Relaxed surfaces of Be5Si3 (Cmcm)

Miller indices refer to the conventional cell with roughly a = 3.7 Å, b = 29.0 Å, c = 3.7 Å. A slab's termination, or an adsorbate's site, needn't be the most stable one. Unless it was free, the lattice is the bulk crystal's, which may come from another functional.

A (150) slab (40 Be and 24 Si atoms), relaxed in r2SCAN with the first 28 atoms held:
64
Lattice="3.7116 0 0 0 17.5361 0 0 0 25.4562" pbc="T T F"
Be 0.928 7.297 10.368
Be 2.784 4.063 10.538
Be 0.928 0.766 10.669
Si 2.784 14.926 10.751
Si 0.928 11.665 10.905
Si 2.784 8.421 11.069
Si 0.928 5.182 11.237
Si 2.784 1.937 11.4
Be 2.784 12.837 11.636
Si 0.928 16.213 11.554
Be 0.928 9.54 11.767
Be 2.784 6.306 11.938
Be 0.928 3.061 12.102
Be 2.784 17.399 12.295
Be 0.928 11.773 13.162
Be 2.784 8.575 13.354
Be 0.928 5.331 13.518
Be 2.784 2.097 13.689
Be 0.928 16.335 13.82
Si 2.784 12.96 13.902
Si 0.928 9.699 14.056
Si 2.784 6.454 14.22
Si 0.928 3.216 14.387
Si 2.784 17.507 14.551
Si 0.928 14.246 14.705
Be 2.784 10.87 14.787
Be 0.928 7.573 14.918
Be 2.784 4.339 15.089
Si 0.928 13.812 7.38
Si 2.784 16.801 7.433
Be 0.928 9.34 7.715
Si 2.784 10.448 7.719
Be 2.784 12.674 7.824
Be 2.784 6.038 7.929
Si 0.928 7.158 7.94
Be 0.928 2.711 8.095
Si 2.784 3.852 8.108
Si 0.928 0.506 8.322
Be 2.784 14.745 8.475
Be 0.928 11.552 8.559
Be 2.784 8.319 8.793
Be 0.928 5.013 8.972
Be 2.784 1.732 9.134
Be 0.928 15.859 9.222
Be 0.928 13.538 9.659
Be 2.784 10.515 10.125
Be 0.928 1.121 15.331
Be 2.784 15.634 15.797
Be 2.784 13.314 16.234
Be 0.928 9.904 16.322
Be 2.784 6.624 16.485
Be 0.928 3.317 16.663
Be 2.784 0.084 16.897
Be 0.928 14.428 16.982
Si 2.784 11.13 17.134
Si 0.928 7.785 17.348
Be 2.784 8.926 17.362
Si 2.784 4.478 17.517
Be 0.928 5.598 17.528
Be 0.928 16.498 17.632
Si 0.928 1.188 17.737
Be 2.784 2.296 17.741
Si 0.928 12.371 18.024
Si 2.784 15.361 18.076

A (061) slab (40 Be and 24 Si atoms), relaxed in r2SCAN with the first 30 atoms held:
64
Lattice="3.7142 0 0 -1.8571 18.5817 0 0 0 24.5066" pbc="T T F"
Be 0 1.976 9.91
Be 0 17.312 10.022
Be 1.857 14.076 10.126
Be 0 10.78 10.275
Si 1.857 7.41 10.479
Si 0 4.149 10.602
Si 1.857 0.903 10.714
Si 1.857 16.244 10.821
Si 0 12.998 10.933
Si 1.857 9.736 11.056
Be 0 6.367 11.26
Be 1.857 3.071 11.409
Be 1.857 18.416 11.513
Be 0 15.171 11.625
Be 1.857 11.968 11.704
Be 1.857 7.403 12.803
Be 0 4.2 12.882
Be 1.857 0.954 12.993
Be 1.857 16.3 13.097
Be 0 13.004 13.246
Si 1.857 9.634 13.451
Si 0 6.373 13.574
Si 1.857 3.127 13.685
Si 1.857 18.468 13.793
Si 0 15.222 13.904
Si 1.857 11.96 14.027
Be 0 8.591 14.232
Be 1.857 5.295 14.381
Be 0 2.059 14.485
Be 0 17.395 14.596
Si 1.857 5.046 7.19
Si 0 1.805 7.498
Be 1.857 2.946 7.501
Be 1.857 18.226 7.477
Be 0 14.933 7.616
Si 0 17.115 7.592
Si 1.857 13.827 7.698
Si 0 10.529 7.844
Be 1.857 11.638 7.774
Be 0 8.321 7.972
Si 1.857 7.179 8.078
Be 0 4.043 8.245
Be 1.857 0.736 8.456
Be 1.857 9.435 8.646
Be 1.857 16.062 8.553
Be 0 12.778 8.677
Be 1.857 5.013 9.519
Be 1.857 14.358 14.987
Be 0 6.593 15.829
Be 1.857 9.936 15.86
Be 1.857 3.308 15.954
Be 0 0.053 16.05
Be 0 15.328 16.261
Si 1.857 12.191 16.429
Be 0 11.049 16.534
Be 1.857 7.733 16.732
Si 0 8.841 16.662
Si 1.857 5.543 16.808
Si 0 2.256 16.914
Be 0 4.437 16.891
Be 1.857 1.145 17.03
Be 1.857 16.424 17.005
Si 0 17.565 17.008
Si 1.857 14.324 17.316

A (041) slab (40 Be and 24 Si atoms), relaxed in r2SCAN with the first 24 atoms held:
64
Lattice="3.7142 0 0 -1.8571 16.6253 0 0 0 26.8235" pbc="T T F"
Si 1.857 1.838 11.044
Be 0 9.459 11.389
Si 0 5.052 11.514
Be 0 0.687 11.619
Be 1.857 12.624 11.884
Si 1.857 8.259 11.988
Be 1.857 3.852 12.113
Si 0 11.473 12.458
Be 0 7.065 12.584
Si 1.857 14.704 12.92
Be 1.857 10.268 13.06
Be 1.857 1.431 13.321
Be 0 13.537 13.502
Be 0 4.7 13.764
Si 0 0.264 13.903
Be 1.857 7.903 14.24
Si 1.857 3.495 14.365
Be 0 11.116 14.71
Si 0 6.709 14.835
Be 0 2.344 14.94
Be 1.857 14.281 15.205
Si 1.857 9.916 15.309
Be 1.857 5.509 15.434
Si 0 13.13 15.779
Si 1.857 12.962 7.188
Be 1.857 15.236 7.47
Be 0 0.937 7.606
Si 0 16.412 7.816
Si 0 3.185 7.968
Be 1.857 4.308 8.093
Be 1.857 10.925 8.251
Be 0 12.139 8.255
Si 1.857 6.504 8.503
Be 0 7.649 8.527
Be 1.857 1.918 8.719
Si 0 9.854 9.016
Be 0 5.249 9.219
Be 1.857 8.6 9.638
Si 1.857 13.101 9.574
Be 0 16.393 10.138
Be 0 3.029 10.359
Be 0 11.829 10.362
Si 1.857 15.201 10.626
Be 1.857 6.244 10.887
Be 0 8.724 15.936
Si 1.857 16.393 16.197
Be 1.857 3.139 16.462
Be 1.857 11.939 16.465
Be 0 15.2 16.686
Si 0 1.867 17.249
Be 0 6.368 17.186
Be 1.857 9.719 17.605
Si 1.857 5.114 17.808
Be 0 13.05 18.105
Be 1.857 7.32 18.296
Si 0 8.464 18.32
Be 1.857 2.829 18.569
Be 0 4.043 18.573
Be 0 10.66 18.731
Si 1.857 11.783 18.855
Si 0 15.181 19.008
Be 1.857 14.031 19.218
Be 1.857 16.357 19.353
Si 0 2.007 19.635

A (021) slab (30 Be and 18 Si atoms), relaxed in r2SCAN with the first 16 atoms held:
48
Lattice="3.7142 0 0 -1.8571 15.3321 0 0 0 24.0156" pbc="T T F"
Be 0 10.032 10.461
Be 1.857 1.776 10.608
Si 1.857 8.731 10.786
Si 0 0.511 10.924
Be 0 7.437 11.109
Be 1.857 13.015 11.63
Be 0 4.872 11.749
Si 0 11.767 11.941
Si 1.857 3.565 12.075
Be 1.857 10.46 12.267
Be 0 2.317 12.386
Be 1.857 7.895 12.907
Si 1.857 14.821 13.092
Si 0 6.601 13.23
Be 0 13.556 13.407
Be 1.857 5.3 13.554
Si 1.857 7.896 7.115
Si 1.857 14.418 7.142
Be 0 9.068 7.393
Be 1.857 0.213 7.518
Be 0 6.923 7.824
Be 1.857 12.297 8.045
Si 1.857 2.36 8.267
Si 0 11.063 8.295
Be 0 0.995 8.466
Be 0 3.484 8.532
Be 1.857 9.739 8.602
Be 1.857 6.914 9.24
Si 0 5.51 9.535
Si 1.857 14.044 9.496
Be 1.857 4.143 9.824
Be 0 12.697 9.888
Be 1.857 2.635 14.128
Be 0 11.189 14.192
Si 0 1.288 14.52
Si 1.857 9.822 14.481
Be 0 8.418 14.775
Be 0 5.594 15.413
Be 1.857 11.848 15.484
Be 1.857 14.337 15.55
Si 1.857 4.269 15.721
Si 0 12.972 15.749
Be 0 3.036 15.97
Be 1.857 8.409 16.191
Be 0 15.119 16.497
Be 1.857 6.264 16.622
Si 0 0.914 16.874
Si 0 7.436 16.9
